Relaxed structures: HfTi2Se

The outermost plane of Ti on both faces of a (110) film of HfTi2Se was replaced by V, Mn or Mo. The film has 24 atoms in its cell. They relaxed, at the in-plane lattice that an earlier step gave it.

A (110) film of HfTi2Se, about 10 Å thick (on the ordered crystal's own axes), relaxed in PBEsol:
24
Lattice="7.9212 0 0 0 5.1825 0 0 0 21.9635" pbc="T T F"
Ti 4.459 4.347 6.637
Ti 7.423 4.347 6.637
Se 1.98 3.344 6.759
Hf 5.941 1.681 7.589
Hf 1.98 0.726 7.894
Se 5.941 4.192 8.576
Ti 0.363 3.061 8.859
Ti 3.598 3.061 8.859
Ti 4.299 0.49 9.783
Ti 7.583 0.49 9.783
Se 1.98 4.517 10.203
Hf 5.941 2.812 10.854
Hf 1.98 1.916 11.11
Se 5.941 0.211 11.76
Ti 0.338 4.238 12.18
Ti 3.622 4.238 12.18
Ti 4.324 1.666 13.105
Ti 7.558 1.666 13.105
Se 1.98 0.536 13.387
Hf 5.941 4.002 14.069
Hf 1.98 3.046 14.375
Se 5.941 1.384 15.205
Ti 0.498 0.381 15.327
Ti 3.463 0.381 15.327

A (110) film of HfTi2Se, about 10 Å thick (on the ordered crystal's own axes), relaxed in r2SCAN:
24
Lattice="7.9212 0 0 0 5.1825 0 0 0 21.9635" pbc="T T F"
Ti 4.466 4.306 6.561
Ti 7.416 4.306 6.561
Se 1.98 3.355 6.672
Hf 5.941 1.682 7.518
Hf 1.98 0.722 7.848
Se 5.941 4.197 8.539
Ti 0.359 3.05 8.823
Ti 3.601 3.05 8.823
Ti 4.294 0.494 9.767
Ti 7.588 0.494 9.767
Se 1.98 4.509 10.189
Hf 5.941 2.815 10.84
Hf 1.98 1.913 11.124
Se 5.941 0.218 11.775
Ti 0.333 4.234 12.197
Ti 3.628 4.234 12.197
Ti 4.32 1.678 13.14
Ti 7.562 1.678 13.14
Se 1.98 0.531 13.424
Hf 5.941 4.006 14.115
Hf 1.98 3.045 14.446
Se 5.941 1.372 15.291
Ti 0.506 0.422 15.403
Ti 3.455 0.422 15.403

A (110) film of HfTi2Se, about 10 Å thick (on the ordered crystal's own axes), with V for the outermost Ti, spin-polarized, relaxed in PBEsol:
24
Lattice="7.9212 0 0 0 5.1825 0 0 0 21.6895" pbc="T T F"
Se 1.98 3.337 6.571
V 4.419 4.423 6.683
V 7.463 4.423 6.683
Hf 5.941 1.642 7.483
Hf 1.98 0.724 7.727
Se 5.941 4.163 8.472
Ti 0.373 3.074 8.696
Ti 3.587 3.074 8.696
Ti 4.311 0.486 9.652
Ti 7.571 0.486 9.652
Se 1.98 4.529 10.053
Hf 5.941 2.798 10.726
Hf 1.98 1.929 10.964
Se 5.941 0.199 11.637
Ti 0.35 4.242 12.038
Ti 3.61 4.242 12.038
Ti 4.334 1.654 12.994
Ti 7.548 1.654 12.994
Se 1.98 0.564 13.218
Hf 5.941 4.003 13.962
Hf 1.98 3.085 14.206
V 0.459 0.305 15.006
V 3.502 0.305 15.006
Se 5.941 1.39 15.119

A (110) film of HfTi2Se, about 10 Å thick (on the ordered crystal's own axes), with V for the outermost Ti, spin-polarized, relaxed in r2SCAN (doubtful):
24
Lattice="7.9212 0 0 0 5.1825 0 0 0 21.6895" pbc="T T F"
Se 1.98 3.327 6.526
V 4.325 4.569 6.537
V 7.557 4.569 6.537
Hf 5.941 1.658 7.467
Hf 1.98 0.751 7.704
Se 5.941 4.19 8.379
Ti 0.356 3.06 8.667
Ti 3.605 3.06 8.667
Ti 4.317 0.477 9.65
Ti 7.565 0.477 9.65
Se 1.98 4.516 10.041
Hf 5.941 2.821 10.701
Hf 1.98 1.906 10.989
Se 5.941 0.212 11.649
Ti 0.356 4.25 12.04
Ti 3.604 4.25 12.04
Ti 4.317 1.668 13.023
Ti 7.565 1.668 13.023
Se 1.98 0.538 13.31
Hf 5.941 3.977 13.985
Hf 1.98 3.07 14.223
V 0.364 0.159 15.153
V 3.597 0.159 15.153
Se 5.941 1.401 15.163

A (110) film of HfTi2Se, about 10 Å thick (on the ordered crystal's own axes), with Mn for the outermost Ti, spin-polarized, relaxed in PBEsol:
24
Lattice="7.9212 0 0 0 5.1825 0 0 0 21.6895" pbc="T T F"
Se 1.98 3.357 6.592
Mn 4.273 4.601 6.759
Mn 7.609 4.601 6.759
Hf 5.941 1.631 7.512
Hf 1.98 0.783 7.759
Se 5.941 4.156 8.411
Ti 0.385 3.093 8.712
Ti 3.576 3.093 8.712
Ti 4.327 0.478 9.654
Ti 7.555 0.478 9.654
Se 1.98 4.547 10.066
Hf 5.941 2.796 10.711
Hf 1.98 1.932 10.979
Se 5.941 0.18 11.623
Ti 0.366 4.249 12.035
Ti 3.594 4.249 12.035
Ti 4.346 1.635 12.978
Ti 7.536 1.635 12.978
Se 1.98 0.572 13.278
Hf 5.941 3.945 13.93
Hf 1.98 3.097 14.178
Mn 0.312 0.127 14.93
Mn 3.648 0.127 14.93
Se 5.941 1.371 15.098

A (110) film of HfTi2Se, about 10 Å thick (on the ordered crystal's own axes), with Mn for the outermost Ti, spin-polarized, relaxed in r2SCAN (doubtful):
24
Lattice="7.9212 0 0 0 5.1825 0 0 0 21.6895" pbc="T T F"
Mn 4.524 4.398 6.371
Mn 7.358 4.398 6.371
Se 1.98 3.331 6.534
Hf 5.941 1.692 7.399
Hf 1.98 0.758 7.707
Se 5.941 4.188 8.451
Ti 0.369 3.079 8.664
Ti 3.592 3.079 8.664
Ti 4.301 0.513 9.647
Ti 7.581 0.513 9.647
Se 1.98 4.528 10.038
Hf 5.941 2.798 10.737
Hf 1.98 1.93 10.952
Se 5.941 0.199 11.651
Ti 0.34 4.215 12.043
Ti 3.62 4.215 12.043
Ti 4.33 1.648 13.025
Ti 7.552 1.648 13.025
Se 1.98 0.54 13.238
Hf 5.941 3.97 13.983
Hf 1.98 3.036 14.291
Se 5.941 1.397 15.156
Mn 0.563 0.329 15.318
Mn 3.398 0.329 15.318

A (110) film of HfTi2Se, about 10 Å thick (on the ordered crystal's own axes), with Mo for the outermost Ti, relaxed in PBEsol:
24
Lattice="7.9212 0 0 0 5.1825 0 0 0 21.6895" pbc="T T F"
Se 1.98 3.265 6.451
Mo 4.344 4.468 6.741
Mo 7.537 4.468 6.741
Hf 5.941 1.571 7.459
Hf 1.98 0.685 7.662
Se 5.941 4.123 8.517
Ti 0.403 3.099 8.642
Ti 3.557 3.099 8.642
Ti 4.331 0.475 9.666
Ti 7.551 0.475 9.666
Se 1.98 4.555 10.033
Hf 5.941 2.774 10.735
Hf 1.98 1.954 10.954
Se 5.941 0.173 11.657
Ti 0.37 4.252 12.024
Ti 3.591 4.252 12.024
Ti 4.364 1.629 13.047
Ti 7.518 1.629 13.047
Se 1.98 0.605 13.173
Hf 5.941 4.043 14.027
Hf 1.98 3.157 14.231
Mo 0.384 0.26 14.949
Mo 3.577 0.26 14.949
Se 5.941 1.463 15.239

A (110) film of HfTi2Se, about 10 Å thick (on the ordered crystal's own axes), with Mo for the outermost Ti, relaxed in r2SCAN:
24
Lattice="7.9212 0 0 0 5.1825 0 0 0 21.6895" pbc="T T F"
Se 1.98 3.234 6.388
Mo 4.356 4.442 6.672
Mo 7.526 4.442 6.672
Hf 5.941 1.569 7.416
Hf 1.98 0.668 7.616
Se 5.941 4.136 8.482
Ti 0.391 3.096 8.609
Ti 3.569 3.096 8.609
Ti 4.326 0.479 9.656
Ti 7.556 0.479 9.656
Se 1.98 4.543 10.015
Hf 5.941 2.782 10.724
Hf 1.98 1.946 10.966
Se 5.941 0.185 11.674
Ti 0.365 4.249 12.033
Ti 3.596 4.249 12.033
Ti 4.352 1.632 13.08
Ti 7.53 1.632 13.08
Se 1.98 0.592 13.208
Hf 5.941 4.059 14.074
Hf 1.98 3.158 14.274
Mo 0.395 0.285 15.018
Mo 3.566 0.285 15.018
Se 5.941 1.494 15.302
